Relaxed structures: amorphous B43Si30H27 at 2.060 g/cm³

A learned potential made each cell by melting and quenching, and DFT then relaxed it at 0 K.

A cell of the glass, at a fixed density (B53H33Si37), relaxed in r2SCAN+rVV10:
123
Lattice="10.987 0 0 0 10.987 0 0 0 10.987" pbc="T T T"
H 7.087 2.629 0.237
B 0.697 0.214 0.329
B 3.399 3.376 0.293
Si 7.072 1.17 0.484
B 2.654 6.154 0.547
B 0.786 4.939 0.635
B 4.257 10.079 0.557
B 1.691 3.239 0.702
Si 0.737 9.247 0.741
H 4.403 0.388 0.876
Si 8.024 5.446 0.914
Si 9.575 8.399 1.028
H 5.714 3.712 1.161
B 4.61 4.125 1.242
Si 6.12 6.888 1.189
H 5.004 9.403 1.23
H 7.862 4.033 1.348
H 1.002 0.714 1.359
H 10.374 2.915 1.418
B 4.339 5.848 1.386
B 0.322 3.569 1.738
B 1.399 6.31 1.825
H 8.372 9.396 1.805
Si 2.802 9.54 1.841
H 0.992 7.438 1.863
B 3.428 3.174 2.148
B 0.162 5.242 2.256
B 7.726 0.811 2.352
Si 9.474 6.379 2.401
H 3.974 2.169 2.518
B 1.677 2.825 2.491
B 2.995 6.226 2.491
H 10.348 0.159 2.64
H 1.557 1.674 2.836
H 9.286 2.791 2.835
B 4.087 4.774 2.776
B 8.059 10.174 2.788
H 5.392 10.961 2.809
H 6.165 2.642 3.05
B 9.293 0.282 3.177
B 8.695 1.902 3.33
Si 6.047 7.821 3.347
B 6.434 0.053 3.386
B 0.781 4.009 3.378
B 1.529 5.571 3.398
Si 3.661 7.956 3.398
B 6.922 1.842 3.493
B 2.543 4.04 3.488
H 4.887 4.846 3.654
Si 2.207 10.517 3.778
B 7.076 9.415 3.936
H 6.321 6.626 4.196
H 9.757 9.013 4.23
B 8.872 9.819 4.292
H 0.164 3.668 4.35
H 2.874 3.764 4.601
Si 9.405 6.283 4.699
B 9.33 1.139 4.821
B 7.949 2.344 4.807
Si 1.94 8.524 4.93
Si 0.791 6.478 5.044
B 6.193 10.368 5.05
H 10.474 1.478 5.056
B 6.521 1.206 5.185
Si 2.747 1.309 5.214
H 5.079 10.006 5.307
Si 8.602 4.134 5.41
H 6.977 4.835 5.48
H 8.548 7.146 5.527
H 4.127 5.556 5.6
B 7.676 9.53 5.571
Si 4.854 2.03 5.927
B 8.852 10.746 5.901
B 8.173 1.33 6.169
H 7.696 8.563 6.245
B 7.14 10.956 6.359
B 6.454 4.807 6.609
B 4.74 5.321 6.591
H 6.282 7.393 6.559
Si 0.911 1.821 6.696
H 9.713 10.456 6.665
Si 10.364 3.675 7.022
H 9.586 8.204 6.99
Si 2.239 9.447 6.999
B 5.185 3.651 7.062
Si 3.752 0.41 7.246
Si 0.817 5.469 7.182
B 6.032 6.418 7.179
H 6.686 10.833 7.463
B 0.618 10.073 7.943
B 6.762 3.688 7.964
B 4.046 4.559 8.025
B 7.276 5.46 8.017
H 8.43 5.782 7.978
Si 8.103 2.159 8.052
B 4.523 6.241 8.085
Si 3.314 7.83 8.269
Si 10.181 8.676 8.259
Si 4.808 9.58 8.251
B 0.648 0.667 8.399
Si 2.423 1.813 8.56
Si 2.201 4.183 8.586
B 5.25 3.568 8.85
B 6.058 6.389 8.954
Si 0.24 6.795 9.027
Si 9.889 3.267 9.283
B 6.505 4.707 9.399
B 4.824 5.205 9.485
Si 8.36 0.428 9.732
Si 8.545 9.042 9.92
B 3.46 9.471 9.927
Si 1.953 10.86 9.867
Si 10.51 1.148 10.015
Si 4.42 2.138 10.059
Si 6.421 8.049 10.11
B 5.188 9.831 10.16
H 7.124 4.417 10.376
Si 2.035 7.708 10.363
Si 10.095 5.292 10.457
B 2.261 4.543 10.637
B 5.256 0.453 10.813
B 3.894 5.074 10.885
H 1.278 2.38 10.971

A cell of the glass, at a fixed density (B53H33Si37), relaxed in r2SCAN+rVV10:
123
Lattice="10.987 0 0 0 10.987 0 0 0 10.987" pbc="T T T"
B 1.259 6.773 0.041
B 10.597 6.982 0.118
Si 5.867 2.94 0.214
H 1.664 5.614 0.272
H 10.019 5.958 0.292
Si 5.779 6.487 0.355
B 1.698 10.388 0.539
H 9.34 2.439 0.669
Si 7.959 5.589 0.654
B 0.059 10.156 0.695
B 10.111 8.55 0.813
B 2.877 9.142 0.754
H 5.933 0.795 1.207
B 2.175 7.627 1.157
H 3.945 9.363 1.218
Si 2.834 1.004 1.508
B 0.48 7.502 1.481
H 8.809 0.772 1.571
H 9.201 8.598 1.574
Si 0.339 0.861 1.746
Si 0.359 3.271 1.727
B 1.298 9.078 1.674
H 2.897 6.963 1.808
H 7.227 9.194 1.775
Si 6.884 3.736 2.241
B 6.347 0.579 2.283
B 8.075 0.586 2.489
H 3.822 5.232 2.482
H 0.234 6.897 2.474
B 7.143 10.047 2.606
Si 9.292 4.302 2.75
Si 6.343 5.986 2.68
Si 8.641 6.535 2.777
H 1.299 9.365 2.83
Si 2.149 2.83 3.099
H 4.593 9.829 3.122
B 7.083 1.897 3.192
H 3.455 7.9 3.42
B 5.59 10.424 3.364
Si 1.852 0.647 3.54
B 5.557 1.194 3.715
H 4.558 1.842 3.706
B 3.67 5.382 3.659
H 1.098 5.718 3.726
H 9.48 9.857 3.767
B 8.416 10.417 3.763
B 8.401 1.168 4.13
B 3.382 7.023 4.212
B 6.887 9.702 4.317
H 9.425 1.721 4.411
B 2.921 4.051 4.43
H 5.929 6.53 4.402
B 2.022 5.692 4.478
Si 9.798 7.806 4.475
H 5.536 3.812 4.643
B 4.787 6.146 4.726
H 6.785 8.598 4.746
B 6.837 1.547 4.89
B 4.57 4.446 4.9
B 5.907 0.031 4.988
Si 9.541 4.133 5.053
B 7.652 0.026 5.233
Si 0.869 8.63 5.393
Si 2.266 10.459 5.441
B 2.264 7.209 5.525
H 6.693 2.41 5.703
B 1.869 4.288 5.784
B 4.016 7.247 5.812
Si 10.395 6.129 6.037
B 3.502 3.773 6.083
H 4.665 8.195 6.121
Si 0.278 3.254 6.275
B 1.491 5.884 6.281
Si 4.426 10.845 6.268
H 8.068 10.793 6.361
B 4.379 5.471 6.452
Si 8.621 7.665 6.511
Si 1.134 1.097 6.654
Si 9.848 0.41 6.773
Si 3.525 1.9 6.864
Si 8.267 3.654 6.935
B 2.986 6.576 7.027
Si 10.337 9.097 7.119
B 2.704 4.896 7.196
H 5.317 5.437 7.189
B 9.045 1.947 7.808
H 6.408 1.639 7.893
B 10.096 3.47 7.942
H 3.057 7.155 8.048
H 1.994 8.806 8.026
Si 5.198 9.613 8.076
Si 7.401 8.971 8.181
B 7.345 2.252 8.309
H 9.276 5.966 8.363
B 9.08 4.825 8.566
H 0.435 6.472 8.705
Si 6.914 4.316 8.799
Si 0.768 1.019 9.019
B 10.822 8.921 9.045
Si 2.951 1.904 9.111
Si 2.767 4.199 9.126
B 1.51 8.754 9.113
B 10.143 2.215 9.177
B 8.522 1.512 9.405
B 0.411 7.317 9.543
H 3.345 10.218 9.532
B 10.129 3.926 9.646
H 8.729 7.63 9.692
Si 5.787 8.186 9.781
Si 8.26 10.585 9.791
H 3.422 7.285 9.938
B 0.747 10.234 9.939
B 7.473 2.769 10.021
Si 4.887 4.742 10.097
B 9.784 8.031 10.075
B 2.495 9.647 10.14
B 8.492 4.306 10.168
Si 5.961 10.411 10.21
B 2.531 7.903 10.42
B 9.139 2.715 10.527
B 9.966 9.701 10.455
Si 0.902 4.29 10.576
Si 4.438 1.153 10.78

A cell of the glass, at a fixed density (B53H33Si37), relaxed in r2SCAN+rVV10:
123
Lattice="10.987 0 0 0 10.987 0 0 0 10.987" pbc="T T T"
Si 0.11 4.583 0.043
B 3.73 1.85 0.063
H 4.216 9.229 0.104
B 2.044 1.853 0.224
H 5.83 0.262 0.392
Si 10.269 6.778 0.415
H 0.111 0.481 0.631
H 1.402 9.108 0.631
Si 3.441 6.395 0.849
Si 7.893 6.713 0.821
B 4.803 0.508 0.947
Si 6.457 3.056 0.911
B 3.732 10.043 0.914
H 9.978 10.098 0.925
B 1.237 0.535 0.967
B 2.026 10.021 1.074
Si 8.64 10.715 1.109
Si 8.588 2.014 1.413
B 4.669 2.191 1.436
B 3.011 2.769 1.379
H 2.864 3.943 1.452
Si 1.225 6.681 1.684
Si 6.412 5.198 1.837
B 1.748 1.79 2.013
Si 0.136 4.058 2.268
B 4.675 6.178 2.404
H 7.36 7.429 2.351
B 4.579 10.397 2.37
H 0.817 2.448 2.539
H 5.016 7.332 2.533
B 2.987 9.749 2.493
B 1.712 0.017 2.589
H 5.465 9.455 2.588
B 4.76 1.052 2.742
B 8.045 9.894 2.795
B 3.325 1.983 2.908
H 2.863 8.689 3.012
H 10.2 8.385 3.062
B 1.088 5.458 3.246
B 7.606 8.262 3.201
H 0.835 10.739 3.349
B 3.395 0.204 3.43
Si 9.396 2.967 3.42
H 5.576 1.362 3.53
H 2.195 4.994 3.506
B 6.468 9.588 3.451
Si 7.697 4.533 3.629
B 9.222 8.787 3.619
H 7.233 1.137 3.795
H 9.919 0.258 3.937
H 3.275 2.698 3.857
B 7.387 10.976 4.033
B 9.052 10.457 4.129
Si 3.905 5.569 4.234
H 1.314 2.854 4.518
H 3.389 0.072 4.611
B 6.572 8.278 4.622
Si 5.638 4.159 4.686
H 2.298 8.463 4.729
Si 0.026 5.835 4.837
B 8.286 7.792 4.765
Si 8.74 5.877 5.145
B 6.393 9.993 5.144
Si 0.069 2.706 5.325
B 9.155 9.184 5.328
Si 5.479 6.966 5.545
B 8.043 10.54 5.585
H 5.386 10.367 5.651
B 2.346 7.926 5.782
B 2.822 6.232 5.903
B 7.557 8.901 5.92
Si 0.477 0.529 6.143
B 1.113 6.685 6.226
H 8.251 0.362 6.432
H 4.121 2.465 6.421
B 6.401 5.609 6.649
B 3.874 7.577 6.611
Si 10.559 9.467 6.617
H 8.893 2.439 6.726
B 7.953 4.92 6.709
Si 6.229 3.466 6.78
B 1.122 8.276 6.979
H 7.38 8.556 7.147
B 2.806 8.857 7.245
Si 2.416 10.88 7.233
B 1.702 5.483 7.346
Si 3.04 2.112 7.414
B 8.22 3.178 7.374
Si 1.148 3.511 7.425
H 6.214 10.771 7.422
Si 3.706 5.844 7.665
B 5.423 5.035 7.879
B 0.759 6.888 7.988
B 8.8 4.636 8.163
H 9.94 4.987 8.181
B 7.295 5.768 8.159
B 3.546 7.726 8.442
Si 0.493 0.366 8.461
B 6.912 2.46 8.48
Si 7.937 7.552 8.572
B 1.872 8.121 8.611
Si 6.362 0.547 8.667
B 5.507 3.583 8.798
B 2.193 6.381 8.848
Si 9.873 9.759 8.867
B 8.352 3.27 9.135
Si 10.206 7.511 9.166
H 5.013 0.482 9.277
B 6.143 5.06 9.438
Si 3.751 3.028 9.454
H 1.533 8.805 9.521
Si 0.803 2.305 9.592
B 7.818 4.893 9.574
H 2.789 10.856 9.819
B 6.767 3.504 9.942
Si 7.853 10.325 9.965
H 5.525 5.727 10.231
Si 4.518 7.8 10.229
Si 2.394 4.978 10.279
Si 6.81 8.281 10.413
Si 9.719 2.751 10.455
H 8.382 5.466 10.496
B 2.788 0.237 10.949

A cell of the glass, at a fixed density (B54H34Si37), relaxed in r2SCAN+rVV10:
125
Lattice="11.0132 0 0 0 11.0132 0 0 0 11.0132" pbc="T T T"
Si 5.862 3.173 0.046
B 5.815 8.661 0.124
B 7.701 4.065 0.164
Si 8.429 7.954 0.184
H 10.479 4.825 0.415
B 5.92 10.26 0.402
B 4.417 7.693 0.465
H 1.832 6.148 0.553
H 6.791 8.038 0.567
B 2.997 8.72 0.583
B 4.579 0.248 0.73
Si 9.206 0.768 0.683
B 3.083 10.39 0.657
H 10.338 2.171 0.93
H 6.932 10.551 0.944
Si 10.809 10.077 0.952
B 1.718 3.477 1.056
H 8.344 3.704 1.11
H 4.517 6.733 1.158
H 2.103 8.266 1.233
B 0.136 4.434 1.32
B 4.547 9.417 1.289
H 4.042 4.756 1.413
B 1.671 5.255 1.434
Si 4.735 1.977 1.694
B 0.172 2.78 1.659
B 3.035 4.383 1.919
Si 1.666 10.949 1.917
Si 8.921 9.268 2.123
B 1.391 1.863 2.291
B 3.032 2.791 2.396
H 6.456 8.111 2.39
H 8.43 5.815 2.487
H 4.682 9.327 2.472
Si 8.282 0.407 2.782
H 9.197 3.926 2.752
B 10.382 3.984 2.786
B 0.422 5.467 2.802
H 10.854 6.507 2.864
H 5.471 5.246 2.961
B 2.218 5.661 2.977
H 2.818 6.673 3.096
Si 6.264 1.416 3.274
B 7.823 6.191 3.43
B 6.689 7.49 3.361
H 9.194 8.341 3.504
B 0.326 2.487 3.59
H 1.578 8.195 3.558
B 2.155 2.214 3.744
B 6.141 5.903 3.691
B 2.848 3.904 3.817
Si 1.816 9.636 3.826
H 4.325 7.605 4.134
B 8.214 7.713 4.124
Si 9.966 1.135 4.251
B 10.981 4.057 4.338
H 2.602 1.314 4.372
B 1.55 5.062 4.387
H 3.92 3.971 4.469
B 5.408 7.293 4.52
Si 6.91 3.167 4.676
B 7.308 5.104 4.721
B 1.432 3.422 4.835
H 6.556 9.618 4.766
Si 4.996 0.601 5.034
B 6.756 8.461 4.986
H 9.857 6.036 5.113
H 10.175 4.122 5.209
B 8.712 6.324 5.173
Si 0.117 10.428 5.17
H 1.658 5.862 5.321
Si 3.379 10.049 5.512
B 5.849 5.845 5.603
Si 4.761 2.806 5.708
B 8.401 8.085 5.722
Si 8.384 1.711 5.814
H 9.236 8.919 5.847
H 4.948 5.111 5.881
H 1.58 3.127 5.979
B 5.591 7.519 6.178
B 7.57 5.392 6.357
Si 1.738 0.202 6.635
Si 6.634 0.425 6.659
B 7.11 8.133 6.86
Si 3.896 8.274 6.923
B 8.282 6.846 6.978
Si 1.702 7.378 6.996
Si 0.339 9.3 7.146
B 6.58 6.547 7.225
Si 7.695 3.596 7.312
Si 9.638 2.249 7.725
Si 3.89 3.043 7.869
H 4.157 0.03 7.965
Si 6.015 2.137 8.077
Si 6.998 9.664 8.078
Si 1.917 1.754 8.342
Si 0.378 3.545 8.395
Si 0.609 5.89 8.494
Si 9.378 6.821 8.688
B 10.222 9.853 8.721
B 9.622 0.597 8.852
B 4.029 8.813 8.876
B 8.562 10.284 9.041
B 4.23 10.494 9.029
Si 5.996 6.228 9.089
H 1.847 9.841 9.424
B 5.654 9.541 9.545
Si 4.413 4.547 9.58
B 9.293 8.702 9.602
Si 0.376 0.237 9.716
Si 7.998 2.73 9.738
H 10.897 3.411 9.809
B 6.471 1.479 9.904
Si 2.511 6.032 9.918
B 5.06 7.795 9.866
B 8.206 0.743 10.015
B 2.89 9.704 9.974
B 3.358 7.82 10.138
H 0.747 8.318 10.118
B 5.307 0.287 10.162
H 3.015 1.423 10.216
B 10.877 9.115 10.215
Si 7.983 5.815 10.335
B 3.611 0.394 10.363
H 1.99 3.177 10.948

A cell of the glass, at a fixed density (B54H34Si38), relaxed in r2SCAN+rVV10:
126
Lattice="11.0751 0 0 0 11.0751 0 0 0 11.0751" pbc="T T T"
H 1.792 4.968 0.053
H 6.854 4.182 0.389
B 0.714 4.591 0.384
B 9.998 2.258 0.493
H 5.827 5.944 0.468
Si 6.042 9.055 0.582
B 7.989 4.206 0.74
B 10.491 5.711 0.885
H 10.844 6.858 0.888
Si 4.931 7.054 0.856
Si 5.382 1.617 1.06
H 1.957 9.222 1.116
B 0.432 3.055 1.326
Si 9.982 9.567 1.353
Si 7.788 10.287 1.393
Si 2.06 2.009 1.462
B 8.601 2.744 1.644
B 8.782 5.671 1.567
H 8.295 6.737 1.817
B 0.471 4.739 2.064
Si 7.332 1.322 2.163
B 10.163 2.203 2.179
H 1.415 0.642 2.253
B 1.818 9.24 2.3
Si 3.953 2.669 2.418
B 8.206 4.339 2.466
H 1.442 5.27 2.531
H 10.279 1.095 2.558
H 4.058 10.225 2.556
Si 3.862 6.766 2.821
H 0.469 7.092 2.767
B 9.891 4.953 2.9
B 0.192 9.564 2.936
B 11 3.486 3.074
B 9.322 3.267 3.209
B 0.986 8.041 3.221
B 3.11 9.938 3.237
B 1.542 10.885 3.178
H 5.688 9.232 3.286
B 2.691 8.23 3.424
Si 4.218 4.622 3.594
Si 6.619 4.378 3.813
H 9.947 5.774 3.764
H 9.989 0.162 4.114
H 8.11 7.705 4.129
H 8.96 2.752 4.225
B 11.047 10.708 4.171
Si 6.65 2.047 4.255
B 2.897 0.021 4.437
B 5.975 9.164 4.439
H 8.051 10.74 4.421
B 0.156 8.93 4.696
B 1.297 0.677 4.834
Si 4.683 0.963 4.777
Si 0.904 2.722 4.758
H 5.292 6.701 4.757
B 1.664 7.935 4.807
B 7.413 8.262 4.924
H 10.23 8.393 5.032
B 3.09 9.25 5.017
B 7.359 10.033 5.085
Si 2.588 4.303 5.335
H 9.778 4.525 5.345
B 5.77 7.662 5.321
B 5.695 10.491 5.573
B 4.68 9.035 5.677
Si 1.36 6.224 5.826
B 0.529 10.491 5.788
B 1.541 9.084 6.032
B 2.199 10.715 5.991
Si 7.007 4.659 6.105
Si 7.997 2.53 6.256
Si 10.28 3.255 6.358
B 8.03 9.064 6.39
H 10.507 10.632 6.411
Si 10.329 5.536 6.487
B 7.101 7.597 6.523
Si 4.639 2.316 6.587
H 9.179 9.048 6.709
B 6.982 10.414 6.753
B 3.565 3.938 7.013
B 5.388 8.023 7.008
H 2.749 11.049 6.981
B 5.344 4.247 7.142
B 5.374 9.788 7.177
H 7.439 0.289 7.308
Si 8.275 6.203 7.315
H 2.169 1.776 7.529
Si 1.815 7.797 7.539
H 10.657 1.64 7.631
B 6.78 8.884 7.635
Si 10.898 0.172 7.895
B 3.112 2.405 7.874
Si 6.457 2.676 8.061
Si 4.009 7.035 8.06
B 4.188 5.055 8.2
B 4.664 1.685 8.535
B 2.856 3.955 8.642
H 1.753 4.364 8.795
Si 5.139 10.909 8.821
B 5.682 4.402 8.906
Si 9.328 10.13 9.186
H 6.529 5.123 9.333
H 10.866 5.391 9.284
B 3.526 2.549 9.552
H 8.65 3.181 9.562
Si 8.558 6.711 9.65
Si 7.215 8.657 9.563
H 0.465 2.682 9.706
B 5.238 2.851 9.717
Si 1.248 8.345 9.723
Si 1.129 10.721 9.698
B 4.155 4.207 9.807
H 3.768 9.177 10.138
Si 7.43 0.023 10.166
Si 3.446 7.7 10.215
B 10.534 4.87 10.31
Si 10.143 8.26 10.421
B 9.234 3.607 10.519
Si 2.712 1.03 10.622
B 10.972 3.252 10.588
H 5.928 2.541 10.703
H 4.003 4.764 10.845
Si 10.259 0.315 11
B 9.006 5.31 10.988
Si 4.577 10.773 11.074

A cell of the glass, at a fixed density (B53H33Si37), relaxed in r2SCAN+rVV10:
123
Lattice="10.987 0 0 0 10.987 0 0 0 10.987" pbc="T T T"
Si 9.712 4.923 0.048
B 3.234 8.1 0.051
H 2.261 10.278 0.217
Si 9.01 1.304 0.414
B 10.229 10.619 0.366
H 0.79 7.585 0.503
B 8.519 3.307 0.661
B 8.108 8.702 0.942
B 6.861 9.968 1.083
B 3.355 2.623 1.237
Si 7.659 6.781 1.297
B 2.004 1.454 1.435
B 1.718 3.22 1.473
B 9.672 9.387 1.495
B 7.621 0.451 1.661
H 4.323 0.308 1.826
H 8.665 3.164 1.837
B 9.424 0.053 1.981
H 3.435 5.097 1.951
Si 3.754 7.933 1.986
B 3.607 1.196 2.209
Si 9.751 5.922 2.196
H 7.021 1.238 2.309
B 3.091 4.004 2.268
B 8.16 9.882 2.268
Si 5.389 9.495 2.434
Si 10.561 8.051 2.639
B 0.982 2.136 2.712
B 4.266 2.755 2.727
H 5.43 2.987 2.699
Si 5.788 7.011 2.678
H 10.731 2.088 2.757
B 2.148 0.87 3.118
H 7.532 3.45 3.116
B 1.596 3.697 3.175
H 7.931 9.569 3.399
H 1.866 10.724 3.358
Si 0.578 5.324 3.598
Si 10.083 0.725 3.729
Si 2.564 6.954 3.745
B 3.504 1.693 3.911
B 3.162 3.42 3.92
B 1.861 2.277 4.213
B 7.729 3.12 4.227
H 6.323 0.937 4.33
H 10.183 3.919 4.517
Si 0.986 8.393 4.508
B 5.889 7.43 4.641
Si 9.406 7.545 4.712
H 4.139 1.186 4.773
B 8.785 1.799 4.785
H 7.637 5.369 4.779
Si 5.672 9.508 4.81
B 6.988 1.698 4.949
H 5.353 3.712 5.016
B 9.251 3.463 5.097
H 1.313 2.213 5.272
B 6.411 3.302 5.389
Si 3.585 4.619 5.4
Si 0.351 10.46 5.377
B 7.786 4.354 5.47
Si 4.341 6.727 5.569
Si 0.367 6.379 5.676
Si 7.408 6.744 5.672
Si 9.567 9.286 6.234
B 8.017 1.25 6.276
B 9.447 2.273 6.37
Si 7.358 9.837 6.522
Si 4.211 10.424 6.486
B 6.587 2.135 6.632
H 1.667 8.22 6.743
H 10.498 1.865 6.751
B 8.863 3.888 6.781
H 8.147 0.243 6.985
B 7.069 3.796 6.953
Si 1.983 5.021 7.01
Si 1.981 10.977 7.02
Si 10.057 7.321 7.33
H 9.534 4.621 7.437
B 3.952 7.345 7.421
B 8.1 2.483 7.481
Si 5.124 1.278 7.624
H 6.426 4.476 7.684
B 2.248 8.087 7.772
B 3.855 9.03 7.861
Si 7.909 6.848 8.021
B 2.711 6.419 8.228
H 8.264 2.131 8.585
Si 3.583 2.755 8.613
Si 1.343 3.554 8.603
B 5.014 8.05 8.63
Si 6.864 8.795 8.639
B 2.47 9.648 8.557
Si 1.658 1.335 8.798
H 5.027 5.425 8.785
B 4.382 6.424 8.805
H 9.185 0.005 8.94
H 0.386 6.398 8.939
H 0.082 9.224 8.947
B 1.414 7.046 9.082
B 1.147 8.782 9.204
H 9.667 2.835 9.425
H 6.877 2.638 9.513
B 4.005 9.219 9.695
Si 5.925 1.248 9.863
Si 7.722 5.691 10.099
B 2.913 6.544 10.083
H 4.667 10.147 10.098
B 8.906 10.713 10.069
B 4.539 7.447 10.198
H 9.83 8.265 10.151
B 2.274 9.39 10.322
B 7.612 9.539 10.422
B 9.898 2.923 10.591
B 1.552 7.845 10.609
Si 4.528 2.879 10.709
Si 6.719 3.684 10.736
H 2.82 5.544 10.731
Si 0.721 3.747 10.816
B 9.337 9.152 10.766
B 7.309 0.228 10.868
Si 1.065 0.439 10.934
H 5.442 7.141 10.918
